Relaxed structures from a DFT study of interstitial O next to interstitial O in Si (Fd-3m)

They can include metastable forms, forms that only their symmetry keeps from distorting, and reference structures, such as a clean host or a free molecule. Many lattices were held, and may come from another functional. Learned potentials proposed many of the starting structures, and made any amorphous part.

A supercell with the defect (2 O and 216 Si atoms), relaxed in r2SCAN:
218
Lattice="16.3327 0 0 0 0 16.3327 0 -16.3327 0" pbc="T T T"
Si 0.683 -15.644 0.686
Si 6.121 -15.648 0.677
Si 11.565 -15.647 0.685
Si 3.421 -12.922 0.702
Si 8.846 -12.929 0.681
Si 14.287 -12.918 0.697
Si 6.129 -10.206 0.683
Si 11.567 -10.207 0.682
Si 0.69 -10.144 0.745
Si 3.408 -7.481 0.679
Si 8.849 -7.485 0.679
Si 14.291 -7.48 0.682
Si 0.678 -4.762 0.673
Si 6.125 -4.763 0.675
Si 11.576 -4.761 0.673
Si 3.393 -2.041 0.668
Si 8.848 -2.042 0.673
Si 14.293 -2.038 0.677
Si 10.205 -14.288 2.044
Si 15.652 -14.286 2.045
Si 7.488 -11.569 2.044
Si 4.765 -8.847 2.041
Si 10.208 -8.846 2.042
Si 2.041 -6.125 2.034
Si 7.486 -6.125 2.036
Si 12.93 -6.122 2.039
Si 4.76 -3.402 2.026
Si 10.212 -3.403 2.03
Si 15.653 -3.402 2.036
Si 2.044 -0.679 2.038
Si 7.488 -0.679 2.014
Si 12.929 -0.68 2.037
Si 4.776 -14.286 2.054
Si 2.045 -11.563 2.053
Si 12.923 -11.563 2.051
Si 15.647 -8.808 2.079
Si 3.408 -15.654 3.4
Si 14.289 -15.653 3.399
Si 8.824 -15.65 3.382
Si 0.683 -12.93 3.407
Si 6.132 -12.928 3.413
Si 11.565 -12.928 3.408
Si 3.408 -10.21 3.408
Si 8.849 -10.21 3.404
Si 14.291 -10.207 3.409
Si 0.686 -7.468 3.421
Si 6.128 -7.49 3.399
Si 11.573 -7.489 3.4
Si 3.406 -4.772 3.387
Si 8.856 -4.77 3.391
Si 14.293 -4.765 3.399
Si 0.684 -2.045 3.397
Si 6.145 -2.048 3.365
Si 11.566 -2.043 3.395
Si 2.053 -3.411 4.745
Si 7.488 -3.413 4.74
Si 4.812 -0.68 4.718
Si 10.172 -0.687 4.725
Si 2.042 -14.297 4.765
Si 7.49 -14.29 4.77
Si 12.926 -14.295 4.761
Si 4.763 -11.573 4.77
Si 10.208 -11.569 4.769
Si 15.65 -11.574 4.766
Si 2.041 -8.854 4.763
Si 7.486 -8.852 4.762
Si 12.93 -8.849 4.766
Si 4.763 -6.133 4.755
Si 10.211 -6.131 4.757
Si 15.653 -6.121 4.767
Si 12.926 -3.408 4.755
Si 15.651 -0.686 4.754
Si 3.486 -2.07 6.045
Si 0.69 -15.68 6.119
Si 6.127 -15.652 6.124
Si 11.511 -15.653 6.072
Si 3.399 -12.937 6.129
Si 8.849 -12.93 6.132
Si 14.299 -12.947 6.128
Si 0.679 -10.216 6.127
Si 6.125 -10.214 6.126
Si 11.577 -10.217 6.129
Si 3.406 -7.501 6.116
Si 8.856 -7.499 6.119
Si 14.292 -7.49 6.125
Si 0.693 -4.775 6.114
Si 6.142 -4.784 6.104
Si 11.566 -4.769 6.12
Si 8.832 -2.049 6.107
Si 14.286 -2.046 6.11
Si 2.15 -0.713 7.373
Si 12.83 -0.712 7.399
Si 4.758 -14.298 7.492
Si 10.209 -14.29 7.492
Si 15.652 -14.324 7.49
Si 2.028 -11.587 7.491
Si 7.483 -11.573 7.489
Si 12.937 -11.58 7.491
Si 4.76 -8.862 7.485
Si 10.212 -8.858 7.485
Si 15.652 -8.852 7.486
Si 2.052 -6.144 7.476
Si 7.489 -6.147 7.475
Si 12.926 -6.132 7.481
Si 4.797 -3.422 7.465
Si 10.181 -3.42 7.468
Si 15.651 -3.425 7.463
Si 7.487 -0.683 7.48
Si 14.103 -15.622 8.712
Si 0.938 -2.223 8.665
Si 3.397 -15.675 8.844
Si 8.843 -15.653 8.845
Si 3.394 -10.22 8.848
Si 8.848 -10.216 8.847
Si 0.683 -7.493 8.844
Si 6.146 -7.524 8.84
Si 11.566 -7.494 8.847
Si 3.487 -4.845 8.817
Si 8.832 -4.782 8.84
Si 14.286 -4.778 8.843
Si 11.527 -2.06 8.83
Si 6.132 -2.049 8.84
Si 0.665 -12.947 8.863
Si 6.12 -12.933 8.851
Si 11.561 -12.916 8.864
Si 14.293 -10.213 8.851
O 0.281 -1.163 9.729
Si 2.055 -14.284 10.217
Si 7.484 -14.292 10.208
Si 12.915 -14.266 10.228
Si 4.764 -11.566 10.214
Si 10.201 -11.562 10.214
Si 15.653 -11.566 10.221
Si 7.489 -8.874 10.209
Si 12.929 -8.851 10.208
Si 2.044 -8.85 10.209
Si 4.812 -6.17 10.208
Si 10.172 -6.162 10.202
Si 15.651 -6.134 10.202
Si 2.151 -3.515 10.174
Si 12.832 -3.488 10.178
Si 7.487 -3.408 10.205
Si 4.771 -0.688 10.2
Si 10.202 -0.681 10.207
Si 15.163 -0.652 10.236
O 15.623 -15.877 11.327
Si 0.69 -4.769 11.542
Si 3.396 -2.044 11.546
Si 6.122 -15.653 11.568
Si 11.561 -15.651 11.572
Si 3.408 -12.919 11.579
Si 8.843 -12.93 11.571
Si 14.316 -12.921 11.608
Si 0.683 -10.204 11.577
Si 6.122 -10.211 11.573
Si 11.565 -10.203 11.575
Si 3.407 -7.489 11.568
Si 8.825 -7.506 11.572
Si 14.289 -7.49 11.568
Si 6.126 -4.765 11.57
Si 11.512 -4.816 11.569
Si 14.104 -2.174 11.6
Si 8.843 -2.044 11.568
Si 0.767 -15.358 11.861
Si 4.766 -14.288 12.932
Si 10.206 -14.287 12.933
Si 7.485 -11.569 12.932
Si 12.93 -11.559 12.935
Si 2.057 -11.54 12.949
Si 4.775 -8.835 12.934
Si 10.205 -8.844 12.933
Si 15.652 -8.842 12.934
Si 2.041 -6.122 12.923
Si 7.49 -6.119 12.931
Si 12.925 -6.128 12.925
Si 4.757 -3.395 12.922
Si 10.209 -3.396 12.931
Si 15.65 -3.399 12.896
Si 2.05 -0.673 12.935
Si 7.484 -0.679 12.929
Si 12.913 -0.662 12.957
Si 15.697 -14.058 13.165
Si 8.844 -15.651 14.292
Si 3.405 -15.642 14.301
Si 14.316 -15.615 14.302
Si 6.125 -12.928 14.294
Si 11.571 -12.927 14.294
Si 3.42 -10.187 14.299
Si 8.846 -10.208 14.293
Si 14.286 -10.191 14.304
Si 0.683 -7.482 14.291
Si 6.131 -7.477 14.293
Si 11.565 -7.481 14.294
Si 3.399 -4.759 14.284
Si 8.848 -4.757 14.291
Si 14.297 -4.761 14.275
Si 0.663 -2.027 14.276
Si 6.119 -2.038 14.288
Si 11.56 -2.025 14.307
Si 0.726 -12.758 14.464
Si 4.763 -6.118 15.648
Si 15.649 -6.122 15.647
Si 2.027 -3.398 15.634
Si 7.483 -3.398 15.647
Si 12.937 -3.397 15.642
Si 2.057 -14.27 15.682
Si 7.485 -14.288 15.652
Si 12.93 -14.286 15.661
Si 4.768 -11.564 15.656
Si 10.207 -11.568 15.653
Si 2.045 -8.835 15.658
Si 7.488 -8.844 15.652
Si 12.923 -8.837 15.657
Si 10.208 -6.118 15.651
Si 4.762 -0.674 15.653
Si 10.201 -0.674 15.659
Si 15.653 -0.667 15.655
Si 15.637 -11.464 15.756
